Relaxed structures: BN on CdPSe3

In the stack, the two sheets are strained by up to about 3% to share a cell.

The stack (B27Cd8N27P8Se24), relaxed in r2SCAN+rVV10:
94
Lattice="13.0223 0 0 -6.5112 11.2777 0 0 0 21.0656" pbc="T T F"
Se -1.014 1.93 6.998
Se 5.498 1.93 6.998
Se 2.091 3.796 6.998
Se 8.602 3.796 6.998
Se -1.077 5.551 6.998
Se 5.434 5.552 6.998
Se -4.269 7.569 6.998
Se 2.242 7.569 6.998
Se -1.165 9.435 6.998
Se 5.346 9.435 6.998
Se -4.333 11.19 6.998
Se 2.178 11.191 6.998
P 0 3.759 7.643
P 6.511 3.759 7.642
P -3.256 9.398 7.643
P 3.256 9.398 7.643
Cd 3.256 1.879 8.716
Cd 9.767 1.88 8.716
Cd 0 7.519 8.716
Cd 6.511 7.518 8.716
Cd 0 0 8.831
Cd 6.511 0 8.832
Cd -3.256 5.639 8.831
Cd 3.256 5.639 8.831
P 0 3.759 9.903
P 6.512 3.759 9.902
P -3.256 9.398 9.904
P 3.255 9.398 9.903
Se 1.078 1.965 10.549
Se -2.092 3.722 10.549
Se 1.013 5.59 10.548
Se -2.176 7.605 10.548
Se 4.334 7.604 10.55
Se -5.349 9.362 10.548
Se 1.162 9.359 10.549
Se -2.242 11.23 10.549
Se 4.27 11.228 10.548
Se 7.59 1.967 10.552
Se 4.421 3.722 10.551
Se 7.525 5.589 10.551
B 0.31 0.17 14.061
N 1.757 0.17 14.061
B 4.651 0.169 14.063
N 6.098 0.17 14.063
B 8.992 0.17 14.07
N 10.439 0.17 14.076
N -0.414 1.423 14.064
B 2.481 1.424 14.064
N 3.928 1.423 14.064
B 6.821 1.423 14.063
N 8.268 1.422 14.069
B 11.161 1.423 14.068
B 0.311 2.676 14.064
N 1.757 2.677 14.07
B 4.651 2.676 14.065
N 6.098 2.676 14.064
B 8.991 2.676 14.065
N 10.438 2.676 14.068
B -1.861 3.929 14.062
N -0.413 3.929 14.062
B 2.48 3.929 14.07
N 3.927 3.929 14.073
B 6.821 3.929 14.063
N 8.268 3.929 14.063
N -2.584 5.183 14.065
B 0.311 5.183 14.064
N 1.757 5.183 14.072
B 4.651 5.182 14.066
N 6.097 5.182 14.065
B 8.992 5.182 14.063
B -1.861 6.436 14.067
N -0.414 6.436 14.064
B 2.481 6.435 14.065
N 3.928 6.435 14.067
B 6.821 6.435 14.063
N 8.268 6.436 14.065
B -4.03 7.689 14.07
N -2.584 7.689 14.076
B 0.31 7.688 14.061
N 1.757 7.688 14.062
B 4.651 7.688 14.062
N 6.098 7.688 14.063
N -4.754 8.941 14.073
B -1.861 8.941 14.067
N -0.413 8.942 14.061
B 2.48 8.942 14.064
N 3.927 8.942 14.065
B 6.822 8.941 14.065
B -4.031 10.194 14.066
N -2.584 10.194 14.069
B 0.311 10.195 14.063
N 1.758 10.195 14.07
B 4.65 10.195 14.065
N 6.098 10.194 14.062
